Relaxed point defects in YF3 (P-3c1)

Each is one defect in a periodic cell, named by the atoms that it adds and removes. Nearby atoms may have rearranged, and its site needn't be the most stable one. Unless it was free, the lattice is the bulk crystal's, which may come from another functional.

One F vacancy (F53Y18, charge +1), loosely relaxed in r2SCAN:
71
Lattice="6.7654 0 -6.9504 -3.3827 5.859 -6.9504 3.3827 5.859 6.9504" pbc="T T T"
F 3.347 5.874 -12.071
Y 4.555 3.818 -8.663
Y 1.048 5.833 -8.747
F 3.438 5.833 -8.703
Y 4.6 7.839 -8.747
F 5.893 2.158 -7.519
F 1.875 4.071 -7.503
F -0.918 5.513 -7.476
F 5.688 5.514 -7.502
F 5.343 9.904 -7.46
F 1.588 6.559 -6.725
F 4.36 7.602 -6.524
F 4.214 3.708 -6.359
F 6.798 3.879 -5.781
F -0.005 3.913 -5.68
F 3.374 9.788 -5.677
Y 5.6 2.034 -5.193
Y 2.198 3.833 -5.216
Y -1.131 5.816 -5.217
Y 5.705 5.785 -5.223
Y 5.566 9.736 -5.21
Y 2.268 7.854 -5.102
F 3.444 5.772 -4.977
F 6.67 7.8 -4.95
F -0.019 7.75 -4.899
F 3.403 1.968 -4.655
F 1.046 5.561 -4.196
F 1.408 9.889 -4.083
F 0.777 2.169 -4.006
F 7.591 2.227 -4.049
F -1.881 4.032 -3.979
F 5.029 3.974 -3.975
F 7.802 5.316 -3.979
F 4.233 8.063 -4.001
F 4.454 11.37 -4.028
F 2.503 3.802 -2.988
F 8.586 7.579 -2.979
F 5.718 6.233 -2.927
F -1.012 6.271 -2.947
F 1.777 7.691 -2.905
F -0.8 9.44 -2.907
F 5.962 9.526 -2.928
F 5.43 1.796 -2.731
F 0.021 3.904 -2.158
F 3.362 9.733 -2.248
F 6.675 3.801 -1.853
Y 4.401 3.953 -1.768
F 3.342 5.96 -1.839
Y 1.133 1.976 -1.748
Y 7.772 5.828 -1.707
Y 1.042 5.863 -1.733
Y 4.583 7.894 -1.71
Y 1.169 9.702 -1.72
F 3.344 1.969 -1.428
F 6.77 7.817 -1.237
F -0.011 7.809 -1.137
F 2.092 4.085 -0.565
F 5.544 5.585 -0.535
F 2.566 8.064 -0.54
F 4.417 3.458 0.422
F 1.419 1.766 0.503
F 1.124 6.185 0.556
F 7.813 6.239 0.563
F 4.884 7.717 0.6
F 0.876 9.675 0.584
Y 2.253 3.805 1.714
F 3.389 5.824 1.675
Y 5.709 5.877 1.748
Y 2.199 7.877 1.716
F 5.596 6.159 4.02
F 3.368 5.835 5.254

One F vacancy (F53Y18, charge -1), relaxed in r2SCAN:
71
Lattice="6.7654 0 -6.9504 -3.3827 5.859 -6.9504 3.3827 5.859 6.9504" pbc="T T T"
F 3.385 5.83 -12.029
F 3.394 5.853 -8.761
Y 4.545 3.83 -8.685
Y 1.051 5.884 -8.688
Y 4.585 7.871 -8.653
F 5.877 2.158 -7.567
F 5.697 5.547 -7.567
F 1.991 4.051 -7.536
F -1.123 5.558 -7.534
F 2.508 7.962 -7.533
F 5.382 9.909 -7.533
F 4.265 3.833 -6.377
F 1.124 6.155 -6.386
F 4.776 7.658 -6.396
F 0.001 3.906 -5.785
F 3.383 9.764 -5.819
Y 5.71 2.164 -5.239
Y 2.206 3.868 -5.232
Y 5.784 5.69 -5.241
Y -1.072 5.833 -5.231
Y 2.208 7.91 -5.232
Y 5.577 9.675 -5.232
F 3.356 5.87 -5.084
F 3.391 1.985 -4.894
F -0.035 7.803 -4.895
F 6.791 7.787 -4.896
F 7.558 2.25 -3.955
F 0.775 2.283 -4.002
F -1.793 4.048 -4.001
F 4.937 4.045 -3.958
F 1.021 5.389 -4.001
F 7.802 5.419 -3.956
F 4.118 8.176 -3.985
F 1.64 9.92 -3.985
F 4.389 11.194 -3.985
F 2.337 0.488 -2.964
F 2.619 3.605 -2.962
F -1.046 6.324 -2.961
F 1.791 7.64 -2.965
F 8.58 7.646 -2.963
F 6.019 9.447 -2.966
F 5.182 1.782 -2.945
F 5.718 6.336 -2.948
F -0.752 9.456 -2.947
F -0.001 3.906 -2.151
F 6.767 3.904 -2.083
F 3.383 9.763 -2.065
F 3.375 5.852 -1.809
Y 1.174 2.022 -1.735
Y 4.526 3.813 -1.703
Y 1.048 5.865 -1.734
Y 7.806 5.89 -1.702
Y 4.571 7.863 -1.739
Y 1.143 9.687 -1.738
F 3.365 1.942 -1.166
F 0.02 7.801 -1.166
F 6.765 7.83 -1.169
F 1.956 4.011 -0.616
F 5.644 5.564 -0.584
F 2.514 7.968 -0.585
F 1.31 1.777 0.575
F 4.243 3.755 0.554
F 1.192 6.106 0.576
F 7.894 6.166 0.555
F 4.769 7.664 0.564
F 0.873 9.615 0.563
Y 2.034 3.864 1.71
Y 5.746 5.847 1.72
Y 2.25 7.875 1.719
F 3.408 5.876 1.872
F 3.381 5.87 5.139

One Y vacancy (F54Y17, charge -3), loosely relaxed in r2SCAN:
71
Lattice="6.7654 0 -6.9504 -3.3827 5.859 -6.9504 3.3827 5.859 6.9504" pbc="T T T"
F 3.153 5.862 -12.191
F 4.781 3.907 -10.917
Y 4.578 3.906 -8.749
Y 0.982 5.813 -8.656
Y 4.575 7.87 -8.72
F 3.362 5.869 -8.631
F -1.027 5.481 -7.652
F 5.875 2.184 -7.559
F 1.847 3.96 -7.545
F 2.611 8.128 -7.505
F 5.235 9.949 -7.482
F 5.698 5.41 -7.428
F 1.424 6.14 -6.477
F 4.14 3.664 -6.448
F 4.914 7.658 -6.423
F 0.059 3.896 -5.668
F 6.745 3.909 -5.713
F 3.365 9.728 -5.638
Y 5.616 1.998 -5.253
Y 2.163 3.899 -5.23
F 3.526 5.846 -5.201
Y 5.781 5.865 -5.201
Y 2.179 7.789 -5.195
Y 5.625 9.723 -5.196
F 3.377 1.979 -4.804
F 0.066 7.832 -4.779
F 6.74 7.81 -4.681
F 0.825 2.2 -4.033
F 7.514 2.234 -3.98
F 4.913 4.035 -4.02
F 7.814 5.378 -4.035
F 4.186 8.006 -4.015
F 1.458 10.005 -3.974
F 4.353 11.318 -4.033
F 1.41 5.528 -3.912
F 2.314 0.5 -2.972
F 5.21 1.765 -2.913
F 2.626 3.529 -2.895
F 5.703 6.232 -2.923
F 1.872 7.741 -2.888
F -0.818 9.515 -2.9
F 5.882 9.61 -2.926
F -1.057 6.197 -2.747
F 3.377 9.729 -2.268
F 0.049 3.879 -2.2
F 6.766 3.908 -2.213
Y 1.004 5.898 -1.757
F 3.395 5.869 -1.802
Y 7.815 5.858 -1.759
Y 4.546 7.882 -1.756
Y 1.202 1.983 -1.684
Y 4.554 3.802 -1.736
Y 1.197 9.721 -1.697
F 6.777 7.844 -1.391
F -0.001 7.849 -1.25
F 3.415 1.941 -1.139
F 5.678 5.444 -0.584
F 2.591 8.064 -0.552
F 1.939 4.17 -0.546
F 1.354 1.96 0.507
F 7.729 6.289 0.492
F 4.885 7.591 0.497
F 0.764 9.472 0.526
F 4.223 3.721 0.553
F 1.04 6.345 0.555
Y 2.219 3.705 1.729
F 3.338 5.873 1.728
Y 5.685 5.854 1.732
Y 2.221 8.026 1.746
F 1.959 7.532 3.977
F 3.387 5.841 5.24

One Y vacancy (F54Y17, charge -2, atomic moments summing to 0.9 μB), loosely relaxed in r2SCAN:
71
Lattice="6.7654 0 -6.9504 -3.3827 5.859 -6.9504 3.3827 5.859 6.9504" pbc="T T T"
F 3.157 5.854 -12.186
F 4.819 3.911 -10.936
Y 4.582 3.889 -8.73
Y 1.022 5.823 -8.671
Y 4.558 7.889 -8.711
F 3.376 5.864 -8.615
F -1.018 5.476 -7.648
F 5.896 2.189 -7.542
F 1.826 3.959 -7.532
F 2.604 8.129 -7.507
F 5.233 9.943 -7.49
F 5.709 5.407 -7.446
F 1.417 6.141 -6.48
F 4.146 3.67 -6.449
F 4.911 7.65 -6.42
F 0.024 3.929 -5.676
F 6.748 3.905 -5.707
F 3.36 9.724 -5.647
Y 5.617 1.987 -5.233
Y 2.201 3.902 -5.225
F 3.521 5.848 -5.193
Y 5.777 5.862 -5.194
Y 2.189 7.788 -5.206
Y 5.606 9.729 -5.21
F 3.372 1.972 -4.793
F 0.05 7.811 -4.768
F 6.742 7.821 -4.676
F 0.815 2.245 -4.058
F 7.522 2.23 -3.977
F 4.904 4.035 -4.019
F 7.823 5.396 -4.036
F 4.193 8.015 -4.014
F 1.452 10.009 -3.976
F 4.341 11.319 -4.03
F 1.391 5.516 -3.923
F 2.287 0.507 -2.954
F 5.221 1.765 -2.913
F 2.621 3.538 -2.895
F 5.703 6.235 -2.923
F 1.868 7.735 -2.899
F -0.818 9.514 -2.905
F 5.918 9.622 -2.929
F -1.066 6.18 -2.75
F 3.38 9.735 -2.262
F 0.043 3.887 -2.209
F 6.764 3.917 -2.219
Y 1.029 5.887 -1.757
F 3.39 5.871 -1.796
Y 7.811 5.86 -1.758
Y 4.552 7.876 -1.758
Y 1.191 2.014 -1.686
Y 4.557 3.803 -1.736
Y 1.18 9.698 -1.713
F 6.778 7.845 -1.38
F -0.006 7.831 -1.264
F 3.41 1.934 -1.151
F 5.667 5.443 -0.578
F 2.593 8.071 -0.552
F 1.932 4.156 -0.544
F 1.375 1.949 0.516
F 7.735 6.288 0.491
F 4.877 7.603 0.503
F 0.764 9.461 0.521
F 4.211 3.705 0.563
F 1.04 6.336 0.551
Y 2.215 3.722 1.742
Y 5.693 5.846 1.716
F 3.343 5.879 1.73
Y 2.199 7.971 1.732
F 1.963 7.549 3.987
F 3.394 5.843 5.245

One interstitial F atom (F55Y18, charge +1), loosely relaxed in r2SCAN:
73
Lattice="6.7654 0 -6.9504 -3.3827 5.859 -6.9504 3.3827 5.859 6.9504" pbc="T T T"
F 2.672 5.973 -12.775
F 3.785 5.361 -11.611
Y 1.046 5.837 -8.734
F 3.387 5.867 -8.732
Y 4.547 7.885 -8.727
Y 4.56 3.826 -8.643
F 1.916 4.067 -7.51
F -1.037 5.402 -7.471
F 5.656 5.479 -7.493
F 2.598 8.067 -7.502
F 5.166 9.943 -7.476
F 5.993 2.307 -7.447
F 4.181 3.68 -6.378
F 1.119 6.267 -6.422
F 4.885 7.671 -6.408
F 0.043 3.874 -5.684
F 6.788 3.991 -5.647
F 3.331 9.778 -5.641
F 3.387 5.87 -5.261
Y 5.534 2.265 -5.157
Y 2.224 3.819 -5.197
Y -0.813 5.892 -5.241
Y 5.709 5.909 -5.21
Y 2.237 7.883 -5.213
Y 5.506 9.548 -5.208
F 3.365 1.948 -4.713
F 0.046 7.846 -4.709
F 6.795 7.802 -4.691
F 7.53 2.151 -4.056
F 7.902 5.523 -4.068
F 4.444 11.307 -4.058
F 0.831 2.126 -4.028
F 4.816 4.117 -4.018
F 1.139 5.488 -4.042
F 4.22 7.996 -4.035
F 1.405 9.96 -3.999
F -1.687 4.026 -3.941
F 2.308 0.371 -2.889
F 5.238 1.821 -2.932
F 2.562 3.654 -2.91
F 5.708 6.244 -2.926
F -1.023 6.279 -2.949
F 1.911 7.669 -2.927
F 8.709 7.673 -2.901
F 5.987 9.508 -2.945
F -0.881 9.556 -2.904
F 6.724 3.893 -2.283
F 0.032 3.935 -2.203
F 3.396 9.737 -2.243
Y 7.805 5.818 -1.843
Y 1.159 2.034 -1.718
Y 4.533 3.829 -1.694
Y 1.053 5.881 -1.721
F 3.392 5.859 -1.728
Y 4.573 7.877 -1.718
Y 1.179 9.693 -1.726
F -0.013 7.836 -1.284
F 6.785 7.801 -1.287
F 3.38 1.93 -1.246
F 1.9 4.054 -0.518
F 5.707 5.46 -0.529
F 2.578 8.05 -0.548
F 7.751 6.444 0.416
F 1.044 6.292 0.525
F 4.896 7.661 0.546
F 1.51 1.724 0.581
F 4.204 3.649 0.56
F 0.769 9.474 0.57
Y 2.239 3.826 1.742
F 3.368 5.852 1.651
Y 2.228 7.848 1.722
Y 5.657 5.867 1.786
F 3.38 5.859 5.256

One interstitial F atom (F55Y18, charge -1), loosely relaxed in r2SCAN:
73
Lattice="6.7654 0 -6.9504 -3.3827 5.859 -6.9504 3.3827 5.859 6.9504" pbc="T T T"
F 3.229 5.898 -11.963
F 4.779 4.206 -10.894
Y 4.538 3.858 -8.681
Y 1.118 5.782 -8.699
F 3.424 5.886 -8.7
Y 4.613 7.906 -8.693
F 5.884 2.149 -7.529
F 1.896 3.989 -7.495
F 5.659 5.511 -7.498
F 2.614 8.099 -7.529
F 5.398 10.022 -7.537
F -0.559 5.21 -7.363
F -2.708 5.925 -7.368
F 4.2 3.678 -6.378
F 1.442 6.164 -6.41
F 4.9 7.724 -6.411
F 6.76 3.924 -5.699
F 3.359 9.768 -5.701
F 0.014 3.892 -5.41
Y -1.285 5.82 -5.34
Y 5.547 2.072 -5.198
Y 2.229 3.901 -5.189
Y 5.771 5.885 -5.205
Y 2.22 7.845 -5.187
Y 5.556 9.708 -5.201
F 3.522 5.868 -5.134
F 0 7.664 -4.863
F 3.35 1.957 -4.715
F 6.757 7.863 -4.743
F 7.845 5.487 -4.057
F 1.4 9.939 -4.054
F 0.802 2.012 -3.969
F 7.508 2.179 -4.001
F 4.908 4.051 -3.991
F 4.225 8.072 -4.036
F 4.332 11.311 -4.026
F 1.277 5.491 -3.945
F 8.505 7.814 -2.951
F -0.82 9.355 -2.979
F 5.209 1.79 -2.922
F 2.586 3.535 -2.908
F -0.99 6.318 -2.934
F 5.732 6.293 -2.926
F 1.9 7.699 -2.929
F 5.893 9.607 -2.91
F 2.25 0.25 -2.759
F 3.341 9.701 -2.263
F 0.008 3.91 -2.176
F 6.791 3.95 -2.175
F 3.392 5.847 -1.842
Y 7.78 5.936 -1.754
Y 1.118 1.965 -1.706
Y 4.529 3.766 -1.704
Y 1.05 5.926 -1.744
Y 4.502 7.873 -1.722
Y 1.094 9.94 -1.715
F 3.364 1.851 -1.191
F 6.715 7.846 -1.244
F 0.06 7.911 -1.217
F 1.955 4.152 -0.547
F 5.599 5.478 -0.529
F 2.609 8.006 -0.489
F 1.481 1.983 0.61
F 4.204 3.589 0.555
F 1.018 6.298 0.551
F 7.778 6.267 0.557
F 4.872 7.684 0.593
F 0.911 9.576 0.656
F 3.355 5.832 1.57
Y 2.247 3.806 1.741
Y 5.68 5.878 1.749
Y 2.228 7.845 1.753
F 3.138 5.859 4.452

One interstitial Y atom (F54Y19, charge +3), loosely relaxed in r2SCAN:
73
Lattice="6.7654 0 -6.9504 -3.3827 5.859 -6.9504 3.3827 5.859 6.9504" pbc="T T T"
F 3.378 5.876 -11.986
F 3.383 5.874 -9.068
Y 4.628 3.633 -8.885
Y 0.81 5.917 -8.887
Y 4.696 8.087 -8.892
F 5.844 2.197 -7.509
F 1.916 4.309 -7.525
F 5.478 5.408 -7.528
F -1.039 5.583 -7.507
F 2.751 7.934 -7.536
F 5.332 9.852 -7.507
Y 3.382 5.883 -6.939
F 4.015 3.826 -6.363
F 1.289 6.365 -6.355
F 4.842 7.456 -6.342
F 0.004 3.945 -5.779
F 6.746 3.922 -5.782
F 3.391 9.767 -5.778
Y 5.621 2.033 -5.208
Y -1.072 5.862 -5.204
Y 5.589 9.736 -5.203
Y 2.065 3.675 -4.995
Y 5.953 5.839 -4.997
Y 2.123 8.123 -4.992
F 3.399 1.914 -4.799
F 3.377 5.871 -4.811
F -0.07 7.85 -4.801
F 6.809 7.876 -4.796
F 0.725 2.205 -3.969
F 7.557 2.336 -4.05
F -1.775 4.036 -4.043
F 4.96 4.057 -4.003
F 1.013 5.421 -3.999
F 7.896 5.417 -3.97
F 4.158 8.149 -3.994
F 1.521 10.019 -3.972
F 4.358 11.263 -4.047
F 2.248 0.482 -2.961
F 8.62 7.597 -2.957
F -0.727 9.557 -2.961
F 5.187 1.836 -2.933
F 2.588 3.566 -2.886
F -1.019 6.34 -2.932
F 5.779 6.347 -2.885
F 1.761 7.725 -2.882
F 5.973 9.458 -2.931
F 0.057 3.911 -2.128
F 6.745 3.989 -2.136
F 3.333 9.739 -2.129
F 3.377 5.881 -1.888
Y 4.523 3.867 -1.728
Y 1.06 5.897 -1.725
Y 4.551 7.874 -1.724
Y 1.166 2.013 -1.646
Y 7.835 5.894 -1.642
Y 1.138 9.727 -1.643
F 3.397 1.978 -1.154
F 6.748 7.841 -1.153
F -0.011 7.815 -1.147
F 2.012 4.095 -0.566
F 5.606 5.585 -0.563
F 2.518 7.959 -0.56
F 1.361 1.801 0.58
F 4.296 3.696 0.576
F 1.039 6.175 0.579
F 7.915 6.171 0.583
F 4.811 7.765 0.578
F 0.858 9.663 0.584
Y 2.21 3.89 1.66
F 3.383 5.881 1.672
Y 5.694 5.863 1.662
Y 2.242 7.891 1.669
F 3.381 5.876 5.301

One interstitial Y atom (F54Y19, charge +2, atomic moments summing to 0.9 μB), loosely relaxed in r2SCAN:
73
Lattice="6.7654 0 -6.9504 -3.3827 5.859 -6.9504 3.3827 5.859 6.9504" pbc="T T T"
F 3.364 5.886 -12.028
F 3.383 5.965 -9.128
Y 0.818 5.911 -8.874
Y 4.681 8.079 -8.867
Y 4.596 3.742 -8.82
F 2.688 7.978 -7.613
F 5.85 2.191 -7.506
F 1.892 4.254 -7.52
F 5.556 5.451 -7.489
F -1.068 5.567 -7.519
F 5.343 9.882 -7.517
Y 3.381 5.881 -6.94
F 1.204 6.311 -6.392
F 4.871 7.506 -6.358
F 4.075 3.781 -6.272
F -0.008 3.933 -5.768
F 6.762 3.925 -5.771
F 3.399 9.744 -5.788
Y 5.597 2.052 -5.211
Y -1.074 5.858 -5.21
Y 5.588 9.731 -5.211
Y 2.161 8.016 -5.058
Y 2.08 3.679 -5.016
Y 5.943 5.847 -5.007
F 3.371 1.888 -4.791
F 3.375 5.79 -4.753
F -0.057 7.835 -4.812
F 6.807 7.879 -4.788
F 0.723 2.218 -3.96
F 7.544 2.328 -4.043
F -1.798 4.064 -4.028
F 5.014 4.063 -3.965
F 0.996 5.403 -4.001
F 7.894 5.428 -3.978
F 4.184 8.123 -3.999
F 1.546 9.985 -3.981
F 4.349 11.251 -4.048
F 2.248 0.471 -2.954
F 5.129 1.835 -2.967
F -0.729 9.54 -2.97
F 2.597 3.571 -2.888
F -1.003 6.355 -2.93
F 5.791 6.364 -2.883
F 8.596 7.632 -2.949
F 1.791 7.694 -2.902
F 5.957 9.494 -2.931
F 0.048 3.923 -2.117
F 6.773 4.01 -2.141
F 3.336 9.74 -2.142
F 3.394 5.873 -1.85
Y 1.155 2.024 -1.658
Y 4.545 3.847 -1.72
Y 1.066 5.899 -1.722
Y 7.834 5.934 -1.654
Y 4.553 7.885 -1.718
Y 1.141 9.719 -1.675
F 3.38 1.973 -1.161
F 0.003 7.825 -1.162
F 6.742 7.872 -1.143
F 2 4.092 -0.555
F 5.627 5.577 -0.562
F 2.521 7.973 -0.557
F 1.374 1.806 0.574
F 4.29 3.704 0.575
F 1.063 6.192 0.588
F 7.897 6.18 0.582
F 4.799 7.734 0.588
F 0.855 9.648 0.577
Y 2.22 3.874 1.676
Y 5.69 5.822 1.674
F 3.382 5.874 1.709
Y 2.237 7.899 1.695
F 3.377 5.882 5.261

F in place of one Y atom (F55Y17, charge -2), loosely relaxed in r2SCAN:
72
Lattice="6.7654 0 -6.9504 -3.3827 5.859 -6.9504 3.3827 5.859 6.9504" pbc="T T T"
F 3.642 5.785 -11.776
F 1.523 5.632 -11.047
F 4.767 3.779 -10.876
Y 4.579 3.884 -8.742
Y 1.005 5.853 -8.668
Y 4.521 7.884 -8.719
F 3.331 5.874 -8.616
F -0.966 5.424 -7.664
F 5.89 2.37 -7.61
F 1.797 3.94 -7.544
F 5.703 5.399 -7.456
F 5.077 9.833 -7.456
F 2.592 8.19 -7.41
F 4.121 3.675 -6.452
F 1.376 6.122 -6.486
F 4.9 7.629 -6.413
F 6.715 3.943 -5.714
F 0.058 3.884 -5.539
F 3.286 9.821 -5.368
Y 5.55 2.097 -5.261
F -1.78 5.767 -5.331
F 3.498 5.831 -5.275
Y 2.168 3.914 -5.239
Y 5.744 5.856 -5.194
Y 2.134 7.713 -5.179
Y 5.507 9.578 -5.203
F 3.344 1.86 -4.998
F 0.026 7.865 -4.809
F 6.719 7.763 -4.656
F 0.885 2.003 -4.082
F 4.83 4.03 -4.063
F 4.196 7.919 -4.051
F 7.458 2.25 -3.997
F 7.739 5.383 -4.048
F 1.46 5.608 -3.933
F 1.227 10.119 -3.907
F 2.501 0.484 -2.999
F 2.621 3.502 -2.953
F 5.163 1.876 -2.853
F 5.623 6.17 -2.867
F 1.883 7.791 -2.895
F 5.882 9.502 -2.923
F -1.112 6.204 -2.757
F 3.404 9.79 -2.429
F 0.071 3.9 -2.339
F 6.692 3.902 -2.243
Y 7.835 5.795 -1.764
Y 0.95 5.91 -1.774
Y 4.537 7.916 -1.78
Y 1.188 2.025 -1.71
Y 4.537 3.855 -1.711
F 3.368 5.895 -1.702
Y 1.201 9.725 -1.696
F 6.794 7.781 -1.341
F -0.036 7.871 -1.297
F 3.385 1.989 -1.088
F 1.885 4.152 -0.583
F 2.556 8.218 -0.569
F 5.868 5.446 -0.462
F 4.723 7.545 0.435
F 1.238 1.989 0.485
F 8.305 6.21 0.455
F 1.003 6.394 0.501
F 0.64 9.499 0.548
F 4.206 3.863 0.577
Y 2.163 3.722 1.734
F 3.172 5.875 1.687
Y 5.409 5.873 1.746
Y 2.188 8.001 1.744
F 2.019 7.445 3.978
F 2.446 3.718 4.097
F 3.431 5.844 5.324

F in place of one Y atom (F55Y17, charge -4), relaxed in r2SCAN:
72
Lattice="6.7654 0 -6.9504 -3.3827 5.859 -6.9504 3.3827 5.859 6.9504" pbc="T T T"
F 3.058 5.823 -12.363
F 4.678 3.852 -10.845
F 3.021 5.855 -9.584
Y 4.349 4.221 -8.684
Y 0.912 5.894 -8.635
Y 4.426 7.825 -8.625
F 1.942 4.06 -7.582
F -1.095 5.457 -7.628
F 5.84 2.001 -7.466
F 3.778 5.997 -7.464
F 2.469 8.139 -7.472
F 5.166 9.967 -7.435
F 5.994 5.274 -7.322
F 4.172 3.675 -6.361
F 1.307 6.155 -6.416
F 4.935 7.754 -6.306
F 0.015 3.9 -5.675
F 6.682 3.833 -5.573
F 3.279 9.736 -5.605
Y 5.536 1.937 -5.195
Y 2.11 3.94 -5.194
Y 5.684 5.833 -5.181
Y 5.564 9.693 -5.156
Y 2.075 7.8 -5.139
F 3.407 5.863 -4.983
F 3.306 2.013 -4.765
F -0.026 7.817 -4.667
F 6.708 7.74 -4.629
F 0.823 2.223 -4.047
F 7.724 5.348 -3.995
F 4.057 8.003 -3.972
F 4.283 11.361 -4.041
F 7.422 2.193 -3.887
F 4.83 4.107 -3.939
F 1.223 5.509 -3.87
F 1.414 10.001 -3.915
F 2.257 0.517 -2.931
F 4.985 1.92 -2.868
F 2.519 3.595 -2.85
F 5.652 6.254 -2.865
F 5.759 9.413 -2.949
F -0.89 9.513 -2.855
F 1.793 7.731 -2.837
F -1.216 6.093 -2.594
F 3.353 9.757 -2.218
F -0.083 3.806 -2.149
F 6.681 3.938 -2.113
F 3.308 5.896 -1.778
Y 4.442 3.841 -1.684
Y 0.953 5.839 -1.707
Y 7.794 5.889 -1.725
Y 4.542 7.892 -1.729
Y 1.059 1.965 -1.633
Y 1.148 9.667 -1.648
F 6.808 7.895 -1.391
F -0.097 7.8 -1.241
F 3.285 1.968 -1.092
F 1.886 4.161 -0.487
F 5.498 5.478 -0.513
F 2.58 8.102 -0.528
F 7.56 6.293 0.519
F 4.882 7.679 0.505
F 1.32 1.964 0.565
F 4.131 3.676 0.641
F 1.108 6.384 0.604
F 0.704 9.409 0.566
Y 2.136 3.682 1.803
F 3.327 5.878 1.774
Y 5.621 5.885 1.769
Y 2.177 8.028 1.802
F 2.057 7.399 3.968
F 3.362 5.765 5.275

F in place of one Y atom (F55Y17, charge -1, atomic moments summing to 0.9 μB), loosely relaxed in r2SCAN:
72
Lattice="6.7654 0 -6.9504 -3.3827 5.859 -6.9504 3.3827 5.859 6.9504" pbc="T T T"
F 3.602 5.793 -11.77
F 1.544 5.633 -11.044
F 4.8 3.845 -10.922
Y 4.598 3.867 -8.71
Y 1.011 5.855 -8.655
Y 4.514 7.883 -8.707
F 3.34 5.86 -8.614
F -0.996 5.443 -7.658
F 5.974 2.354 -7.569
F 1.804 3.935 -7.548
F 5.724 5.381 -7.46
F 5.076 9.846 -7.457
F 2.585 8.188 -7.411
F 1.366 6.11 -6.482
F 4.147 3.666 -6.445
F 4.902 7.621 -6.42
F 6.742 3.926 -5.686
F 0.02 3.92 -5.562
F 3.284 9.815 -5.374
F -1.802 5.804 -5.302
F 3.502 5.829 -5.279
Y 5.529 2.102 -5.21
Y 2.169 3.938 -5.249
Y 5.744 5.857 -5.192
Y 2.132 7.7 -5.181
Y 5.503 9.566 -5.226
F 3.322 1.873 -4.989
F -0.008 7.839 -4.819
F 6.745 7.778 -4.673
F 0.864 2.03 -4.085
F 4.826 4.037 -4.051
F 4.204 7.924 -4.056
F 7.47 2.239 -3.99
F 7.761 5.42 -4.035
F 1.441 5.606 -3.939
F 1.216 10.099 -3.922
F 2.504 0.475 -3.019
F 2.619 3.51 -2.958
F 5.163 1.871 -2.85
F 5.635 6.188 -2.87
F 1.883 7.785 -2.904
F 5.942 9.489 -2.935
F -0.934 9.569 -2.85
F -1.121 6.182 -2.77
F 3.416 9.797 -2.43
F 0.067 3.894 -2.349
F 6.694 3.906 -2.246
Y 1.207 2.017 -1.787
Y 7.826 5.809 -1.758
Y 0.967 5.889 -1.772
Y 4.536 7.909 -1.783
Y 4.535 3.853 -1.7
F 3.355 5.878 -1.681
Y 1.188 9.715 -1.703
F -0.037 7.85 -1.311
F 6.797 7.785 -1.293
F 3.373 1.98 -1.092
F 1.858 4.085 -0.559
F 2.551 8.212 -0.58
F 5.86 5.445 -0.473
F 4.699 7.55 0.445
F 1.239 1.917 0.508
F 8.282 6.23 0.464
F 1.021 6.366 0.501
F 0.645 9.51 0.536
F 4.196 3.869 0.583
F 3.177 5.885 1.714
Y 5.42 5.86 1.724
Y 2.19 7.978 1.697
Y 2.187 3.762 1.783
F 1.968 7.55 4.003
F 3.42 5.862 5.251

F in place of one Y atom (F55Y17, charge -3, atomic moments summing to 0.9 μB), loosely relaxed in r2SCAN:
72
Lattice="6.7654 0 -6.9504 -3.3827 5.859 -6.9504 3.3827 5.859 6.9504" pbc="T T T"
F 3.059 5.869 -12.189
Y 4.567 4.039 -8.67
Y 1.03 5.801 -8.68
Y 4.538 7.905 -8.72
F 3.345 5.94 -8.504
F -0.919 5.413 -7.698
F 5.814 2.191 -7.57
F 1.901 3.957 -7.583
F 2.605 8.151 -7.502
F 5.112 9.917 -7.448
F 5.669 5.444 -7.339
F 1.37 6.158 -6.491
F 4.105 3.618 -6.424
F 4.966 7.68 -6.409
F 0.047 3.872 -5.747
F 6.716 3.927 -5.713
F 3.324 9.704 -5.598
Y 5.557 2.054 -5.253
Y 2.13 3.929 -5.223
F -1.636 5.791 -5.221
F 3.49 5.867 -5.201
Y 5.759 5.895 -5.159
Y 2.091 7.778 -5.185
Y 5.569 9.671 -5.207
F 3.341 1.976 -4.73
F -0.002 7.837 -4.651
F 6.76 7.82 -4.569
F 0.874 2.298 -4.097
F 7.773 5.402 -4.079
F 4.261 11.357 -4.052
F 7.527 2.256 -4
F 4.865 4.033 -4.021
F 4.257 8.001 -4.022
F 1.411 9.936 -4.012
F 1.317 5.566 -3.936
F -1.807 3.68 -3.796
F 5.931 9.823 -2.976
F 5.266 1.75 -2.933
F 2.568 3.632 -2.879
F 5.685 6.184 -2.884
F 1.937 7.734 -2.899
F -1.144 6.114 -2.653
F 3.422 9.703 -2.323
F 6.724 3.919 -2.241
F 0.081 3.904 -2.063
F 3.406 5.906 -1.864
Y 1.079 1.929 -1.756
Y 7.853 5.817 -1.78
Y 4.57 7.865 -1.763
Y 4.502 3.799 -1.734
Y 1.03 5.917 -1.749
Y 1.24 9.731 -1.703
F 6.841 7.874 -1.588
F -0.016 7.885 -1.366
F 3.358 1.905 -1.311
F 2.596 8.051 -0.572
F 2.048 4.358 -0.472
F 5.608 5.392 -0.547
F 1.377 2.078 0.389
F 7.656 6.34 0.456
F 4.942 7.602 0.455
F 0.72 9.419 0.549
F 4.182 3.571 0.557
F 0.978 6.444 0.552
Y 2.195 3.71 1.727
Y 5.67 5.848 1.711
F 3.348 5.873 1.67
Y 2.236 7.988 1.738
F 5.459 6.234 3.943
F 2.311 7.237 3.96
F 2.52 3.836 4.095
F 3.4 5.766 5.6
